Relaxed structures from a DFT study of an As dangling bond (backed by one As, one Ga and one In) near the interface of Al2O3 on As-terminated In0.5Ga0.5As(001)

They can include metastable forms and reference structures, such as a clean host or a free molecule. Learned potentials proposed many of the starting structures, and made any amorphous part.

A reaction's end (Al58As56FGa24H3In24O81), relaxed in r2SCAN:
247
Lattice="11.849 0 0 0 11.7451 0 -0.5169 -0.4714 31.2563" pbc="T T T"
As 0.929 0.762 0.23
As 7.941 2.094 0.245
As 4.133 4.719 0.21
As 8.111 7.747 0.261
As 10.639 4.844 0.397
H 5.239 5.743 0.412
As 0.66 6.508 0.485
As 3.464 9.373 0.648
As 9.59 9.711 0.645
In 11.793 2.772 1.568
In 5.788 8.729 1.557
Ga 2.643 11.488 1.609
Ga 8.512 0.018 1.745
In 5.713 2.953 1.684
Ga 2.61 5.724 1.899
Ga 8.997 5.948 1.859
In 11.686 8.617 1.878
As 4.098 1.319 3.019
As 10.072 1.399 3.113
As 7.376 4.427 3.116
As 4.17 7.202 3.183
As 7.242 10.186 3.214
As 1.405 4.129 3.304
As 1.381 10.144 3.303
As 10.127 7.297 3.514
Ga 8.675 2.84 4.577
In 5.642 11.672 4.644
Ga 2.834 2.733 4.677
In 5.698 5.726 4.691
Ga 2.791 8.649 4.674
In 11.573 11.628 4.667
In 11.703 5.654 4.779
Ga 8.637 8.759 4.765
As 1.406 1.302 6.13
As 7.307 1.371 6.084
As 4.108 10.161 6.146
As 4.153 4.211 6.167
As 10.005 4.238 6.163
As 1.436 7.196 6.17
As 7.268 7.235 6.164
As 10.024 10.189 6.201
Ga 8.653 -0.083 7.596
In 5.745 2.777 7.648
In 11.657 2.783 7.597
Ga 2.773 5.706 7.597
Ga 8.649 5.756 7.601
In 5.694 8.706 7.645
In 11.644 8.665 7.616
Ga 2.742 11.593 7.626
As 4.121 1.312 9.104
As 10.041 1.334 9.066
As 1.386 4.277 9.069
As 7.305 4.296 9.103
As 4.103 7.178 9.066
As 10.015 7.21 9.084
As 1.384 10.134 9.101
As 7.314 10.188 9.079
Ga 2.754 2.814 10.529
Ga 8.7 2.817 10.513
In 11.597 5.71 10.54
Ga 2.734 8.615 10.533
Ga 8.654 8.706 10.55
In 5.743 -0.124 10.594
In 11.633 -0.123 10.55
In 5.667 5.736 10.576
As 1.361 1.396 11.994
As 7.347 1.41 12.024
As 10.044 4.21 12.037
As 1.328 7.174 12.012
As 7.265 7.225 12.009
As 4.162 10.047 11.959
As 10.047 10.162 12.03
As 4.09 4.246 12.065
Ga 2.788 -0.161 13.265
Ga 8.605 5.687 13.391
Ga 8.746 -0.03 13.468
Ga 2.631 5.673 13.49
In 11.607 8.654 13.508
In -0.19 2.821 13.604
In 5.767 2.844 13.557
In 5.689 8.633 13.588
As 4.118 1.234 14.77
As 1.396 10.279 14.772
As 9.932 7.087 14.857
As 7.356 10.287 14.871
As 3.942 7.123 14.955
As 10.076 1.376 15.136
As 7.267 4.426 15.064
As 1.357 4.263 15.172
Ga 8.53 8.621 16.229
Ga 2.847 8.93 16.276
In 5.607 -0.177 16.388
Ga 2.795 2.529 16.399
Ga 8.645 2.948 16.493
In 0.009 -0.031 16.556
In 5.42 5.679 16.59
In 11.484 5.775 16.558
As 0.612 8.1 17.364
As 6.485 7.934 17.543
As 10.662 9.503 17.5
H 8.443 0.318 17.754
As 2.184 0.574 17.816
As 7.321 1.341 17.8
As 4.565 3.466 17.753
As 4.631 9.627 17.864
As 9.951 4.458 18.255
F 2.177 6.781 19.161
Al 3.001 3.94 19.452
O 1.354 4.481 19.716
O 9.675 11.378 19.747
O 6.893 5.917 19.836
Al -0.185 3.651 19.852
Al 6.927 7.837 19.941
O -0.01 1.873 19.952
Al 8.647 5.714 19.978
Al 1.596 1.04 20.123
Al 7.468 1.734 20.241
O 6.948 9.612 20.185
O 4.58 0.347 20.317
O 8.817 7.496 20.383
Al 10.411 0.968 20.506
O 9.158 2.274 20.516
O 3.855 5.125 20.526
Al 8.361 10.63 20.544
O 2.773 2.458 20.654
O 6.098 2.791 20.708
Al 2.084 6.038 20.724
Al 5.67 10.824 20.69
Al 4.509 1.951 20.799
Al 5.462 5.751 20.874
O 7.181 0.147 20.992
O 5.477 7.521 21.114
O 1.193 -0.129 21.333
O 0.336 6.462 21.526
O 11.143 3.842 21.572
O 8.753 4.947 21.593
O 2.668 7.548 21.554
Al 9.898 8.219 21.68
O -0.285 8.918 21.887
O 9.135 9.832 21.914
Al 9.355 3.306 22
Al 4.173 8.311 22.068
O 4.761 10.039 22.051
O 10.533 0.702 22.282
O 1.995 4.84 22.352
O 6.258 5.141 22.4
Al 1.107 7.842 22.436
Al 0.671 10.406 22.426
O 4.42 2.682 22.509
Al 6.187 3.347 22.46
Al 0.23 5.028 22.532
O 7.796 2.542 22.612
Al 2.716 3.302 22.681
Al 7.94 5.89 22.919
O 9.294 7.153 22.993
O 1.922 9.413 23.128
Al 11.448 1.853 23.306
O 1.265 2.482 23.274
Al 9.75 10.82 23.252
Al 4.798 10.987 23.609
O 5.896 0.762 23.736
O 10.095 2.957 23.659
O 4.146 7.743 23.781
O 11.417 10.732 23.867
O 8.481 0.018 24.013
Al 7.487 1.481 24.002
O 3.543 0.53 24.122
O 1.248 7.259 24.125
O 6.141 3.166 24.308
O -0.38 5.145 24.25
O 7.114 7.049 24.252
Al 4.635 1.97 24.412
O 8.343 4.843 24.37
O 6.145 10.022 24.394
O 3.234 3.353 24.596
Al 8.825 7.71 24.632
Al 2.597 8.554 24.595
O 9.062 9.435 24.555
Al 5.43 7.197 24.829
Al 9.995 4.275 24.857
O 3.78 9.988 24.885
O 0.018 1.427 24.989
Al 7.726 10.456 24.981
Al 6.715 4.636 25.11
Al 1.556 2.446 25.168
O 5.158 5.489 25.296
Al 0.855 5.986 25.326
Al -0.1 -0.248 25.415
Al 3.028 -0.268 25.681
O 7.905 1.666 25.801
Al 3.642 4.633 25.812
O 2.533 5.929 25.957
O 9.583 6.963 25.969
Al 5.323 9.871 26.014
O 1.373 10.777 25.981
O 4.944 2.002 26.248
O 1.001 3.77 26.193
O 2.467 1.353 26.262
O 2.246 8.459 26.349
O 9.888 3.458 26.424
O 5.36 8.113 26.352
O 10.344 0.065 26.488
Al 9.53 1.677 26.595
O 7.116 10.292 26.618
Al 6.564 2.334 26.753
O 6.855 4.093 26.756
O 0.326 6.673 26.904
O 4.424 11.148 26.898
Al 10.634 7.536 27.222
O 11.158 9.247 27.264
Al 1.149 9.57 27.361
Al 3.509 2.05 27.528
O 3.515 3.868 27.456
Al 2.168 6.995 27.475
Al 1.124 3.684 27.95
Al 10.625 10.821 27.988
Al 5.228 7.635 28.079
Al 9.709 3.727 28.275
Al 6.775 4.85 28.349
O 3.853 6.546 28.276
Al 7.683 10.042 28.282
O 6.894 2.024 28.422
O 9.377 1.957 28.364
O 6.606 6.583 28.435
O 8.379 8.488 28.408
O 0.457 11.128 28.401
O 1.84 2.143 28.595
O 11.369 4.124 28.657
O 1.705 5.3 28.706
O 1.772 8.447 28.681
O 9.053 11.136 28.72
Al 4.75 11.236 28.663
O 8.485 4.925 28.755
O 10.356 6.778 28.826
O 4.707 9.176 28.803
O 4.446 1.357 28.908
Al 3.63 4.904 28.981
O 6.544 11.193 29.041
Al 8.453 6.871 29.087
Al 8.008 0.829 29.207
O 5.436 4.109 29.218
O 2.97 11.051 29.193
Al 1.546 0.476 29.347
Al -0.066 5.751 29.324
Al 3.058 9.286 29.595
Al 5.672 2.366 29.698
H 9.492 9.446 30.472

A reaction's end (Al58As56FGa24H5In24O81), relaxed in HSE06:
249
Lattice="11.849 0 0 0 11.7451 0 -0.5169 -0.4714 31.2563" pbc="T T T"
As 0.926 0.726 0.223
As 7.954 2.079 0.241
As 4.154 4.715 0.201
As 8.121 7.741 0.272
As 10.655 4.823 0.396
H 5.251 5.748 0.404
As 0.662 6.489 0.497
As 3.461 9.328 0.637
As 9.6 9.689 0.65
In 11.811 2.748 1.559
In 5.793 8.722 1.551
Ga 2.656 11.46 1.594
Ga 8.527 0.001 1.744
In 5.718 2.933 1.675
Ga 2.627 5.71 1.894
Ga 9.008 5.924 1.856
In 11.693 8.6 1.881
As 4.115 1.294 3.006
As 10.094 1.379 3.104
As 7.385 4.401 3.105
As 4.196 7.184 3.171
As 7.254 10.167 3.203
As 1.419 4.109 3.29
As 1.397 10.123 3.293
As 10.143 7.273 3.508
Ga 8.694 2.82 4.571
In 5.66 11.655 4.636
Ga 2.851 2.712 4.669
In 5.719 5.709 4.683
Ga 2.812 8.628 4.666
In 11.594 11.607 4.66
In 11.723 5.633 4.769
Ga 8.655 8.74 4.762
As 1.422 1.281 6.122
As 7.325 1.35 6.073
As 4.136 10.139 6.136
As 4.179 4.192 6.155
As 10.032 4.217 6.153
As 1.456 7.172 6.158
As 7.287 7.214 6.157
As 10.05 10.169 6.196
Ga 8.675 -0.099 7.594
In 5.77 2.759 7.638
In 11.679 2.763 7.592
Ga 2.797 5.687 7.593
Ga 8.679 5.738 7.596
In 11.674 8.643 7.607
In 5.721 8.689 7.639
Ga 2.767 11.572 7.618
As 4.156 1.287 9.091
As 10.068 1.318 9.063
As 1.409 4.254 9.061
As 7.329 4.276 9.091
As 4.136 7.162 9.06
As 10.055 7.188 9.076
As 1.411 10.108 9.093
As 7.337 10.169 9.077
In 11.656 -0.155 10.535
Ga 2.783 2.786 10.517
Ga 8.723 2.803 10.516
In 11.63 5.689 10.539
Ga 2.773 8.602 10.538
Ga 8.699 8.692 10.542
In 5.765 -0.146 10.596
In 5.698 5.717 10.563
As 1.387 1.359 11.971
As 7.367 1.388 12.023
As 4.133 4.216 12.046
As 10.082 4.191 12.041
As 1.364 7.152 12.003
As 7.299 7.211 11.982
As 4.196 10.035 11.982
As 10.083 10.148 12.035
Ga 2.807 -0.166 13.285
Ga 8.64 5.691 13.378
Ga 8.772 -0.037 13.48
Ga 2.679 5.645 13.47
In -0.184 8.646 13.5
In -0.166 2.755 13.581
In 5.791 2.819 13.558
In 5.769 8.628 13.581
As 4.135 1.232 14.798
As 9.953 7.127 14.837
As 1.449 10.236 14.796
As 4.04 7.089 14.904
As 7.418 10.258 14.895
As 7.32 4.398 15.048
As 1.389 4.205 15.114
As 10.14 1.32 15.15
Ga 2.881 8.829 16.228
Ga 8.751 8.725 16.306
In 5.626 -0.217 16.367
Ga 2.773 2.501 16.43
In 11.485 5.714 16.399
Ga 8.705 2.917 16.472
In -0.039 -0.239 16.592
In 5.524 5.699 16.567
As 0.773 7.872 17.349
As 6.571 7.957 17.515
H 8.425 0.322 17.756
As 2.136 0.562 17.833
As 7.312 1.356 17.765
As 4.564 3.507 17.753
As 10.721 9.403 17.84
As 4.668 9.583 17.843
As 9.982 4.517 18.238
H 1.092 7.479 18.774
Al 3.018 3.973 19.445
H 0.511 9.617 19.462
O 9.643 -0.255 19.735
O 1.417 4.682 19.753
O 6.884 5.92 19.835
O -0.02 1.985 19.947
Al -0.162 3.773 19.857
Al 6.92 7.864 19.917
F 1.335 9.653 19.925
Al 8.637 5.734 19.982
Al 1.56 1.098 20.137
Al 7.455 1.768 20.191
O 6.943 9.643 20.173
O 4.539 0.372 20.328
O 8.775 7.509 20.41
Al 10.389 1.072 20.492
O 9.123 2.354 20.509
Al 8.343 10.689 20.504
O 3.835 5.185 20.554
Al 5.645 10.847 20.645
O 2.756 2.525 20.654
O 6.095 2.812 20.718
Al 4.5 1.981 20.778
O 7.146 0.187 20.946
Al 5.482 5.77 20.886
Al 2.144 5.86 21.049
O 5.464 7.537 21.099
O 2.655 7.52 21.433
O 1.105 0.081 21.473
O 11.153 3.891 21.578
O 8.749 4.968 21.602
O 0.403 6.402 21.602
Al 9.818 8.267 21.698
O -0.344 8.901 21.904
O 9.109 9.896 21.883
Al 9.348 3.33 22.016
Al 4.148 8.339 22.021
O 4.75 10.056 22.026
O 10.446 0.766 22.274
O 6.248 5.141 22.409
Al 1.084 7.875 22.38
Al 0.657 10.431 22.367
O 4.419 2.675 22.508
Al 6.187 3.341 22.472
O 2.011 4.792 22.503
Al 0.208 4.994 22.63
O 7.804 2.565 22.651
Al 2.727 3.23 22.763
Al 7.931 5.889 22.929
O 9.247 7.175 23.001
O 1.937 9.42 23.018
Al 9.729 10.884 23.21
Al 11.442 1.832 23.306
O 1.238 2.493 23.316
Al 4.797 10.998 23.591
O 10.134 3.005 23.661
O 4.109 7.744 23.727
O 5.898 0.768 23.751
O 11.396 10.752 23.817
O 8.469 0.032 24.033
Al 7.48 1.496 24.023
O 3.548 0.533 24.127
O 1.239 7.326 24.085
O 6.126 3.174 24.32
O -0.391 5.188 24.317
O 7.079 7.016 24.277
Al 4.645 1.959 24.445
O 8.336 4.849 24.383
O 6.128 10.025 24.382
O 9.034 9.434 24.526
O 3.233 3.31 24.621
Al 8.791 7.716 24.644
Al 2.579 8.59 24.555
Al 5.377 7.186 24.802
Al 9.982 4.285 24.89
O 3.764 9.986 24.852
O -0.001 1.394 24.985
Al 7.711 10.453 24.966
Al 6.685 4.667 25.101
Al 1.529 2.399 25.208
O 5.098 5.484 25.274
Al 0.818 6.121 25.317
Al -0.126 -0.279 25.394
Al 3.024 -0.282 25.674
O 7.902 1.683 25.813
Al 3.59 4.621 25.817
O 2.469 5.909 25.943
O 1.359 10.748 25.935
O 9.574 6.99 25.974
Al 5.316 9.856 25.998
O 0.99 3.681 26.247
O 2.465 1.313 26.285
O 4.946 1.991 26.266
O 5.322 8.1 26.325
O 2.233 8.446 26.313
O 9.873 3.457 26.445
O 10.34 0.066 26.49
Al 9.525 1.678 26.609
O 7.108 10.253 26.601
O 6.826 4.122 26.748
Al 6.56 2.361 26.757
O 0.303 6.725 26.909
O 4.416 11.12 26.882
Al 10.593 7.563 27.252
O 11.151 9.262 27.27
Al 1.143 9.562 27.339
Al 3.504 2.043 27.539
O 3.508 3.863 27.458
Al 2.152 6.994 27.472
Al 1.117 3.66 27.98
Al 10.639 10.838 27.992
Al 5.21 7.626 28.058
Al 9.699 3.719 28.301
Al 6.764 4.86 28.348
O 3.837 6.534 28.251
Al 7.698 10.026 28.261
O 9.379 1.946 28.375
O 6.904 2.038 28.421
O 6.594 6.593 28.436
O 8.411 8.475 28.392
O 0.48 11.131 28.377
O 1.862 2.134 28.624
Al 4.759 11.229 28.644
O 11.361 4.109 28.678
O 1.688 5.297 28.706
O 1.789 8.458 28.653
O 9.056 11.127 28.711
O 8.471 4.925 28.757
O 10.351 6.765 28.84
O 4.714 9.166 28.789
O 4.462 1.346 28.899
Al 3.619 4.898 28.975
O 6.555 11.184 29.01
Al 8.447 6.868 29.103
Al 8 0.816 29.199
O 5.432 4.107 29.213
O 2.993 11.047 29.199
Al -0.078 5.735 29.343
Al 1.564 0.462 29.354
Al 3.069 9.283 29.587
Al 5.677 2.366 29.692
H 9.496 9.429 30.476

A reaction's end (Al58As56FGa24H5In24O81), relaxed in HSE06:
249
Lattice="11.849 0 0 0 11.7451 0 -0.5169 -0.4714 31.2563" pbc="T T T"
As 0.928 0.738 0.224
As 7.953 2.081 0.24
As 4.154 4.717 0.201
As 8.118 7.746 0.27
As 10.653 4.83 0.393
H 5.255 5.747 0.399
As 0.66 6.496 0.489
As 3.46 9.34 0.642
As 9.597 9.693 0.649
In 11.807 2.757 1.561
In 5.79 8.727 1.554
Ga 2.654 11.472 1.599
Ga 8.524 0.006 1.745
In 5.718 2.941 1.676
Ga 2.624 5.72 1.889
Ga 9.007 5.932 1.855
In 11.693 8.607 1.876
As 4.113 1.305 3.009
As 10.09 1.388 3.104
As 7.383 4.411 3.104
As 4.19 7.193 3.173
As 7.249 10.176 3.204
As 1.415 4.121 3.288
As 1.391 10.132 3.293
As 10.142 7.283 3.505
Ga 8.691 2.83 4.572
In 5.657 11.665 4.638
Ga 2.847 2.725 4.669
In 5.716 5.718 4.682
Ga 2.807 8.639 4.667
In 11.589 11.618 4.66
In 11.721 5.645 4.771
Ga 8.652 8.75 4.76
As 1.417 1.294 6.12
As 7.319 1.363 6.075
As 4.129 10.153 6.137
As 4.174 4.205 6.156
As 10.027 4.23 6.153
As 1.45 7.186 6.161
As 7.282 7.227 6.155
As 10.043 10.181 6.195
Ga 8.669 -0.087 7.595
In 5.764 2.773 7.641
In 11.675 2.777 7.591
Ga 2.794 5.701 7.594
Ga 8.673 5.753 7.595
In 5.716 8.702 7.638
In 11.666 8.658 7.609
Ga 2.761 11.588 7.619
As 4.147 1.306 9.094
As 10.063 1.332 9.061
As 1.404 4.268 9.061
As 7.322 4.294 9.091
As 4.131 7.178 9.061
As 10.045 7.205 9.078
As 1.402 10.127 9.093
As 7.327 10.183 9.078
In 11.652 -0.133 10.54
Ga 2.777 2.807 10.525
Ga 8.719 2.82 10.51
In 11.625 5.705 10.534
Ga 2.764 8.619 10.534
Ga 8.687 8.708 10.546
In 5.754 -0.132 10.596
In 5.696 5.737 10.569
As 1.378 1.383 11.982
As 7.36 1.407 12.011
As 10.079 4.208 12.034
As 1.357 7.169 11.999
As 7.293 7.229 11.997
As 4.182 10.05 11.979
As 10.074 10.166 12.032
As 4.123 4.245 12.053
Ga 2.794 -0.155 13.287
Ga 8.652 5.708 13.381
Ga 8.759 -0.018 13.471
In 5.788 2.84 13.546
Ga 2.67 5.677 13.483
In -0.199 8.654 13.491
In -0.169 2.793 13.592
In 5.742 8.642 13.588
As 4.131 1.254 14.783
As 1.412 10.255 14.801
As 4.007 7.124 14.937
As 9.955 7.142 14.854
As 7.398 10.28 14.875
As 7.32 4.412 15.04
As 10.123 1.35 15.136
As 1.377 4.25 15.136
Ga 8.745 8.772 16.294
Ga 2.875 8.907 16.259
In 5.636 -0.174 16.354
Ga 2.781 2.529 16.414
Ga 8.701 2.937 16.473
In 11.491 5.768 16.461
In -0.078 -0.2 16.595
In 5.534 5.714 16.553
As 0.684 8.017 17.419
As 6.57 7.979 17.509
H 8.436 0.333 17.734
As 2.133 0.568 17.782
As 7.324 1.366 17.77
As 4.568 3.514 17.751
As 4.691 9.633 17.845
As 10.628 9.49 17.853
As 9.987 4.506 18.249
H 3.441 6.498 18.273
H 3.363 7.175 18.584
F 1.046 7.615 19.139
Al 3.018 3.947 19.459
O 9.609 -0.241 19.747
O 1.41 4.645 19.75
O 6.878 5.911 19.833
Al -0.159 3.742 19.869
Al 6.917 7.85 19.913
O -0.003 1.956 19.959
Al 8.633 5.721 19.98
Al 1.571 1.049 20.083
Al 7.469 1.744 20.204
O 6.943 9.623 20.191
O 4.533 0.348 20.324
O 8.78 7.494 20.399
Al 10.405 1.051 20.507
O 9.137 2.338 20.523
Al 8.339 10.672 20.522
O 2.757 2.484 20.648
O 3.825 5.153 20.576
Al 5.64 10.827 20.648
O 6.097 2.788 20.716
Al 4.503 1.955 20.779
Al 5.47 5.756 20.883
O 7.137 0.168 20.961
Al 2.107 5.871 21.006
O 5.455 7.522 21.094
O 1.131 -0.119 21.287
O 2.652 7.511 21.457
O 11.153 3.863 21.593
O 8.748 4.961 21.603
O 0.381 6.392 21.623
Al 9.85 8.246 21.667
O -0.31 8.893 21.873
O 9.136 9.875 21.882
Al 9.345 3.326 22.018
Al 4.149 8.319 22.033
O 4.745 10.039 22.032
O 10.504 0.749 22.283
O 6.248 5.132 22.406
Al 1.088 7.853 22.397
Al 0.648 10.401 22.376
O 4.417 2.659 22.506
Al 6.185 3.332 22.465
O 1.994 4.772 22.479
O 7.801 2.555 22.647
Al 0.203 4.983 22.634
Al 2.722 3.219 22.742
Al 7.93 5.893 22.924
O 9.267 7.17 22.988
O 1.933 9.406 23.042
Al 9.736 10.847 23.229
Al 11.426 1.852 23.331
O 1.25 2.439 23.305
Al 4.798 10.982 23.593
O 10.111 3.003 23.674
O 4.114 7.732 23.739
O 5.898 0.752 23.754
O 11.409 10.738 23.828
O 8.474 0.024 24.019
Al 7.479 1.485 24.018
O 3.546 0.518 24.125
O 1.24 7.307 24.101
O 6.125 3.159 24.314
O -0.391 5.168 24.325
O 7.09 7.039 24.252
Al 4.643 1.947 24.437
O 8.326 4.854 24.385
O 6.133 10.013 24.383
O 9.046 9.438 24.524
O 3.23 3.306 24.613
Al 8.806 7.716 24.627
Al 2.582 8.574 24.566
Al 5.395 7.184 24.802
Al 9.971 4.29 24.899
O 3.769 9.974 24.86
O -0.01 1.403 25.004
Al 7.713 10.452 24.965
Al 6.684 4.643 25.101
Al 1.54 2.393 25.205
O 5.112 5.479 25.272
Al 0.825 6.092 25.327
Al -0.119 -0.277 25.402
Al 3.029 -0.292 25.677
O 7.905 1.67 25.808
Al 3.599 4.614 25.812
O 2.482 5.904 25.949
O 1.363 10.746 25.944
O 9.585 6.985 25.959
Al 5.322 9.849 26.001
O 1.001 3.684 26.24
O 2.47 1.307 26.282
O 4.947 1.981 26.261
O 5.335 8.092 26.329
O 2.236 8.44 26.323
O 9.869 3.454 26.449
O 10.338 0.054 26.49
Al 9.529 1.671 26.608
O 7.115 10.254 26.6
O 6.827 4.104 26.749
Al 6.562 2.342 26.756
O 0.307 6.707 26.917
O 4.422 11.114 26.884
Al 10.597 7.552 27.246
O 11.154 9.252 27.271
Al 1.145 9.555 27.346
Al 3.508 2.037 27.536
O 3.516 3.856 27.454
Al 2.158 6.987 27.477
Al 1.121 3.656 27.976
Al 10.638 10.827 27.992
Al 5.215 7.619 28.061
Al 9.701 3.711 28.305
Al 6.766 4.848 28.347
O 3.842 6.528 28.256
Al 7.698 10.02 28.262
O 9.382 1.938 28.374
O 6.906 2.023 28.419
O 6.596 6.581 28.436
O 8.406 8.468 28.387
O 0.477 11.123 28.382
O 1.864 2.128 28.617
Al 4.76 11.221 28.647
O 11.365 4.104 28.673
O 1.695 5.287 28.706
O 1.788 8.449 28.661
O 9.057 11.119 28.714
O 8.472 4.915 28.758
O 10.346 6.758 28.833
O 4.714 9.159 28.791
O 4.463 1.339 28.899
Al 3.623 4.89 28.974
O 6.555 11.174 29.014
Al 8.446 6.862 29.101
Al 8.004 0.808 29.202
O 5.435 4.096 29.213
O 2.991 11.04 29.195
Al -0.076 5.732 29.333
Al 1.564 0.458 29.352
Al 3.07 9.277 29.589
Al 5.68 2.355 29.692
H 9.49 9.435 30.474

A reaction's end (Al58As56FGa24H3In24O81), relaxed in HSE06:
247
Lattice="11.849 0 0 0 11.7451 0 -0.5169 -0.4714 31.2563" pbc="T T T"
As 0.934 0.739 0.228
As 7.952 2.086 0.239
As 4.15 4.713 0.197
As 8.119 7.742 0.272
As 10.649 4.82 0.392
H 5.252 5.741 0.401
As 0.655 6.488 0.486
As 3.465 9.338 0.638
As 9.598 9.69 0.651
In 11.806 2.752 1.567
In 5.793 8.722 1.555
Ga 2.657 11.465 1.602
Ga 8.524 0.003 1.745
In 5.717 2.933 1.677
Ga 2.622 5.71 1.889
Ga 9.006 5.923 1.856
In 11.693 8.597 1.879
As 4.117 1.295 3.015
As 10.091 1.377 3.11
As 7.383 4.401 3.109
As 4.192 7.183 3.173
As 7.255 10.167 3.208
As 1.417 4.112 3.294
As 1.394 10.121 3.295
As 10.144 7.27 3.509
Ga 8.692 2.818 4.578
In 5.662 11.652 4.644
Ga 2.849 2.712 4.674
In 5.716 5.707 4.687
Ga 2.81 8.626 4.671
In 11.591 11.603 4.666
In 11.723 5.634 4.778
Ga 8.655 8.736 4.766
As 1.422 1.276 6.127
As 7.325 1.346 6.084
As 4.136 10.135 6.142
As 4.18 4.187 6.163
As 10.033 4.213 6.16
As 1.458 7.169 6.169
As 7.287 7.209 6.163
As 10.051 10.162 6.204
Ga 8.675 -0.107 7.605
In 11.679 2.757 7.598
Ga 2.8 5.68 7.604
Ga 8.678 5.732 7.605
In 11.674 8.637 7.619
In 5.722 8.683 7.646
Ga 2.767 11.567 7.626
In 5.769 2.754 7.65
As 4.157 1.279 9.104
As 10.072 1.309 9.072
As 1.411 4.242 9.072
As 7.332 4.269 9.104
As 4.143 7.153 9.071
As 10.056 7.179 9.089
As 1.415 10.102 9.104
As 7.336 10.16 9.089
Ga 2.784 2.775 10.534
Ga 8.727 2.792 10.526
In 11.63 5.674 10.549
Ga 2.778 8.592 10.547
In 11.66 11.584 10.548
In 5.763 -0.158 10.611
In 5.706 5.712 10.581
Ga 8.699 8.683 10.556
As 1.39 1.345 11.995
As 7.374 1.376 12.032
As 1.369 7.138 12.008
As 7.312 7.198 12.009
As 4.201 10.016 12.001
As 10.085 10.139 12.045
As 4.134 4.211 12.059
As 10.089 4.174 12.057
Ga 2.806 -0.193 13.305
Ga 8.661 5.677 13.404
Ga 8.774 -0.05 13.496
Ga 2.68 5.638 13.487
In -0.185 8.625 13.499
In -0.163 2.743 13.608
In 5.798 2.813 13.56
In 5.776 8.613 13.608
As 4.147 1.217 14.793
As 1.429 10.208 14.824
As 4.035 7.076 14.933
As 9.978 7.114 14.87
As 7.436 10.239 14.916
As 1.391 4.203 15.138
As 7.318 4.389 15.06
As 10.14 1.301 15.173
Ga 8.788 8.723 16.346
Ga 2.91 8.847 16.254
In 5.644 -0.217 16.368
Ga 2.788 2.486 16.42
Ga 8.699 2.905 16.481
In 11.502 5.712 16.46
In 5.521 5.68 16.593
In -0.052 11.481 16.637
As 0.775 7.914 17.431
As 6.576 7.952 17.516
H 8.427 0.31 17.758
As 2.152 0.537 17.806
As 7.316 1.344 17.783
As 4.561 3.479 17.77
As 10.717 9.396 17.931
As 4.686 9.589 17.851
As 9.962 4.496 18.246
F 1.322 7.397 19.105
Al 2.991 3.972 19.439
O 9.617 -0.251 19.741
O 1.374 4.643 19.717
O 6.864 5.928 19.834
Al -0.182 3.738 19.858
Al 6.909 7.868 19.92
O -0.011 1.955 19.952
Al 8.617 5.734 19.975
Al 1.568 1.06 20.091
Al 7.463 1.756 20.213
O 6.935 9.644 20.185
O 4.544 0.373 20.317
O 8.77 7.506 20.4
Al 10.399 1.049 20.503
O 9.135 2.339 20.52
O 3.792 5.236 20.487
Al 8.338 10.682 20.524
O 2.745 2.511 20.642
O 6.097 2.812 20.704
Al 5.643 10.851 20.662
Al 4.498 1.987 20.75
Al 5.443 5.786 20.868
Al 2.059 5.945 20.917
O 7.144 0.181 20.976
O 5.447 7.55 21.097
O 1.136 -0.098 21.306
O 2.634 7.55 21.467
O 11.141 3.878 21.583
O 8.733 4.973 21.596
O 0.35 6.429 21.601
Al 9.849 8.257 21.665
O -0.316 8.917 21.876
O 9.128 9.883 21.885
Al 9.336 3.34 22.009
Al 4.137 8.343 22.034
O 4.735 10.063 22.032
O 10.503 0.755 22.279
O 1.993 4.815 22.41
O 6.225 5.156 22.391
Al 1.077 7.871 22.411
Al 0.639 10.421 22.388
O 4.408 2.693 22.484
Al 6.174 3.356 22.453
O 7.788 2.571 22.634
Al 0.207 5.006 22.607
Al 2.711 3.261 22.705
Al 7.916 5.912 22.914
O 9.26 7.183 22.985
O 1.915 9.426 23.064
Al 9.726 10.855 23.235
Al 11.424 1.873 23.315
O 1.238 2.494 23.286
Al 4.785 11.005 23.593
O 5.884 0.777 23.744
O 10.097 3.009 23.664
O 4.108 7.756 23.741
O 11.397 10.752 23.837
O 8.463 0.039 24.016
Al 7.468 1.502 24.008
O 3.533 0.544 24.118
O 1.235 7.307 24.105
O 7.082 7.055 24.247
O 6.115 3.182 24.303
O -0.393 5.176 24.302
Al 4.629 1.975 24.423
O 8.319 4.87 24.373
O 6.121 10.037 24.382
O 9.033 9.453 24.525
O 3.222 3.339 24.595
Al 8.798 7.729 24.623
Al 2.575 8.588 24.571
Al 5.388 7.204 24.8
Al 9.966 4.303 24.881
O 3.759 9.999 24.861
O 0.002 1.423 24.983
Al 7.702 10.469 24.964
Al 6.68 4.66 25.096
Al 1.54 2.429 25.184
O 5.111 5.499 25.271
Al 0.824 6.08 25.327
Al -0.119 -0.249 25.4
Al 3.019 -0.265 25.673
O 7.892 1.687 25.801
Al 3.599 4.635 25.806
O 2.487 5.929 25.948
O 9.577 7.002 25.957
Al 5.309 9.871 25.999
O 1.358 10.773 25.951
O 4.936 2.009 26.25
O 0.998 3.725 26.221
O 2.461 1.341 26.269
O 5.328 8.113 26.326
O 2.227 8.463 26.325
O 9.864 3.472 26.436
O 10.338 0.084 26.485
Al 9.514 1.692 26.601
O 7.104 10.273 26.6
O 6.824 4.121 26.743
Al 6.551 2.361 26.75
O 0.305 6.715 26.912
O 4.413 11.142 26.881
Al 10.6 7.566 27.238
O 11.147 9.269 27.267
Al 1.138 9.577 27.347
O 3.505 3.875 27.45
Al 3.5 2.056 27.529
Al 2.153 7.008 27.472
Al 1.119 3.678 27.963
Al 10.63 10.847 27.985
Al 5.21 7.637 28.058
Al 9.697 3.731 28.293
Al 6.761 4.866 28.341
O 3.836 6.549 28.259
Al 7.687 10.04 28.261
O 6.894 2.041 28.414
O 9.37 1.961 28.366
O 6.591 6.598 28.43
O 8.391 8.488 28.395
O 0.467 11.141 28.384
O 1.851 2.145 28.607
Al 4.751 11.241 28.644
O 11.36 4.123 28.659
O 1.691 5.303 28.703
O 1.78 8.467 28.661
O 9.049 11.139 28.705
O 8.468 4.934 28.751
O 10.343 6.777 28.828
O 4.708 9.179 28.785
O 4.452 1.359 28.894
Al 3.617 4.909 28.971
O 6.546 11.195 29.012
Al 8.442 6.879 29.096
Al 7.994 0.827 29.196
O 5.429 4.116 29.207
O 2.983 11.057 29.195
Al 1.556 0.475 29.35
Al -0.079 5.749 29.325
Al 3.066 9.293 29.587
Al 5.67 2.375 29.689
H 9.493 9.431 30.476
